Relaxed surfaces of CdPdAu6 (I4/mmm)

Miller indices refer to the conventional cell with roughly a = 4.1 Å, c = 16.4 Å. A slab's termination, or an adsorbate's site, needn't be the most stable one. Unless it was free, the lattice is the bulk crystal's, which may come from another functional.

A (114) slab (30 Au, 5 Cd and 5 Pd atoms), relaxed in r2SCAN:
40
Lattice="5.7558 0 0 2.8779 10.1824 0 0 0 23.9262" pbc="T T F"
Cd 5.756 5.338 7.125
Au 2.878 0.263 7.187
Au 5.756 0.268 7.247
Au 1.446 2.815 7.198
Au 4.309 2.815 7.198
Au 4.309 7.9 7.208
Au 7.202 7.9 7.208
Pd 2.878 5.344 7.323
Au 1.44 1.167 9.632
Au 4.316 1.167 9.632
Cd 2.878 3.683 9.577
Pd 5.756 3.695 9.575
Au 4.331 6.22 9.579
Au 7.181 6.22 9.579
Au 2.878 8.757 9.619
Au 5.756 8.822 9.627
Au 1.436 4.574 11.925
Au 4.32 4.574 11.925
Au 5.756 7.118 11.938
Pd 2.878 2.048 11.963
Cd 5.756 2.048 11.963
Au 2.878 7.161 11.988
Au 4.314 9.705 12.001
Au 7.197 9.705 12.001
Cd 2.878 0.413 14.349
Au 1.44 2.929 14.295
Au 4.316 2.929 14.295
Au 2.878 5.457 14.299
Au 5.756 5.522 14.307
Au 4.303 8.059 14.347
Au 7.209 8.059 14.347
Pd 5.756 0.402 14.351
Pd 5.756 8.935 16.603
Au 1.446 1.282 16.728
Au 4.309 1.282 16.728
Au 2.878 3.834 16.739
Au 5.756 3.829 16.679
Au 4.324 6.379 16.718
Au 7.187 6.379 16.718
Cd 2.878 8.941 16.801

A (001) slab (12 Au, 2 Cd and 2 Pd atoms), relaxed in r2SCAN with the first 8 atoms held:
16
Lattice="4.07 0 0 0 4.07 0 0 0 29.0943" pbc="T T F"
Cd 0 0 11.434
Pd 2.035 2.035 11.434
Au 2.035 0 13.505
Au 0 2.035 13.505
Au 2.035 2.035 15.589
Au 0 0 15.678
Au 2.035 0 17.763
Au 0 2.035 17.763
Au 0 0 7.255
Au 2.035 2.035 7.312
Au 2.035 0 9.373
Au 0 2.035 9.373
Cd 2.035 2.035 19.818
Pd 0 0 19.854
Au 2.035 0 21.863
Au 0 2.035 21.863

A (116) slab (72 Au, 12 Cd and 12 Pd atoms), relaxed in r2SCAN:
96
Lattice="5.7558 0 0 0 24.0909 0 0 0 26.4845" pbc="T T F"
Au 0 9.154 7.42
Au 2.878 9.177 7.458
Au 1.43 11.603 7.762
Au 4.326 11.603 7.762
Au 1.436 23.59 7.898
Au 4.32 23.59 7.898
Cd 2.878 1.921 8.116
Cd 2.878 13.988 8.183
Pd 0 1.883 8.341
Pd 0 13.936 8.414
Au 1.426 4.301 8.673
Au 4.33 4.301 8.673
Au 1.429 16.376 8.744
Au 4.327 16.376 8.744
Au 2.878 6.734 8.97
Au 0 6.768 9.069
Au 2.878 18.802 9.131
Au 0 18.81 9.206
Au 1.445 21.245 9.612
Au 4.311 21.245 9.612
Au 1.433 9.218 9.851
Au 4.323 9.218 9.851
Cd 0 11.745 10.273
Pd 2.878 11.76 10.287
Cd 0 23.718 10.298
Pd 2.878 23.695 10.287
Au 1.455 2.153 10.721
Au 4.301 2.153 10.721
Au 1.455 14.231 10.793
Au 4.301 14.231 10.793
Au 0 4.685 11.178
Au 2.878 4.735 11.19
Au 0 16.71 11.279
Au 2.878 16.769 11.294
Au 1.437 19.248 11.747
Au 4.319 19.248 11.747
Au 1.439 7.159 11.754
Au 4.317 7.159 11.754
Pd 0 21.675 12.246
Cd 2.878 21.681 12.211
Pd 0 9.665 12.251
Cd 2.878 9.663 12.267
Au 1.442 0.066 12.722
Au 4.314 0.066 12.722
Au 1.437 12.142 12.763
Au 4.319 12.142 12.763
Au 0 2.619 13.213
Au 2.878 2.586 13.172
Au 2.878 14.621 13.271
Au 0 14.654 13.313
Au 1.441 5.098 13.721
Au 4.315 5.098 13.721
Au 1.436 17.175 13.763
Au 4.32 17.175 13.763
Cd 0 7.577 14.217
Pd 2.878 7.575 14.233
Pd 2.878 19.656 14.239
Cd 0 19.65 14.274
Au 1.439 10.082 14.731
Au 4.317 10.082 14.731
Au 1.441 22.083 14.738
Au 4.314 22.083 14.738
Au 0 0.471 15.191
Au 2.878 0.53 15.205
Au 0 12.505 15.294
Au 2.878 12.555 15.307
Au 1.423 3.009 15.692
Au 4.333 3.009 15.692
Au 1.423 15.087 15.763
Au 4.333 15.087 15.763
Pd 0 5.481 16.198
Cd 2.878 5.495 16.211
Pd 0 17.636 16.197
Cd 2.878 17.613 16.187
Au 1.445 8.022 16.633
Au 4.311 8.022 16.633
Au 1.433 20.086 16.872
Au 4.323 20.086 16.872
Au 2.878 22.521 17.278
Au 2.878 10.472 17.416
Au 0 22.529 17.354
Au 0 10.506 17.515
Au 1.449 0.864 17.741
Au 4.307 0.864 17.741
Au 1.452 12.939 17.811
Au 4.304 12.939 17.811
Pd 2.878 3.304 18.071
Pd 2.878 15.357 18.143
Cd 0 3.252 18.301
Cd 0 15.319 18.368
Au 1.442 17.741 18.586
Au 4.314 17.741 18.586
Au 1.448 5.637 18.723
Au 4.308 5.637 18.723
Au 0 8.063 19.026
Au 2.878 8.086 19.065

A (112) slab (48 Au, 8 Cd and 8 Pd atoms), relaxed in r2SCAN:
64
Lattice="5.7558 0 0 0 17.7577 0 0 0 25.2989" pbc="T T F"
Au 0 11.739 7.393
Au 2.878 11.797 7.412
Au 1.457 9.41 7.934
Au 4.299 9.41 7.934
Au 1.442 0.535 7.977
Au 4.314 0.535 7.977
Cd 0 15.902 8.411
Cd 0 7.073 8.499
Pd 2.878 15.961 8.646
Pd 2.878 7.138 8.734
Au 1.435 13.56 9.081
Au 4.321 13.56 9.081
Au 1.448 4.768 9.171
Au 4.308 4.768 9.171
Au 0 2.344 9.64
Au 2.878 2.333 9.642
Au 2.878 11.03 10.109
Au 0 11.1 10.127
Au 1.434 17.417 10.617
Au 4.322 17.417 10.617
Au 1.426 8.575 10.709
Au 4.329 8.575 10.709
Cd 2.878 14.924 11.232
Pd 0 14.95 11.187
Cd 2.878 6.123 11.347
Pd 0 6.156 11.337
Au 1.43 3.659 11.867
Au 4.326 3.659 11.867
Au 1.44 12.604 12.044
Au 4.316 12.604 12.044
Au 0 1.182 12.507
Au 2.878 1.245 12.511
Au 0 9.983 12.788
Au 2.878 10.046 12.792
Au 1.438 16.382 13.255
Au 4.318 16.382 13.255
Au 1.448 7.569 13.432
Au 4.308 7.569 13.432
Cd 0 5.105 13.952
Pd 2.878 5.072 13.962
Pd 2.878 14.035 14.112
Cd 0 14.062 14.067
Au 1.452 2.653 14.589
Au 4.304 2.653 14.589
Au 1.444 11.568 14.682
Au 4.312 11.568 14.682
Au 2.878 0.128 15.172
Au 0 0.198 15.19
Au 0 8.895 15.657
Au 2.878 8.884 15.659
Au 1.43 6.46 16.128
Au 4.326 6.46 16.128
Au 1.443 15.426 16.218
Au 4.313 15.426 16.218
Pd 0 4.09 16.565
Pd 0 13.025 16.653
Cd 2.878 4.155 16.8
Cd 2.878 13.084 16.887
Au 1.436 10.693 17.321
Au 4.32 10.693 17.321
Au 1.421 1.818 17.365
Au 4.335 1.818 17.365
Au 0 17.189 17.887
Au 2.878 17.247 17.906
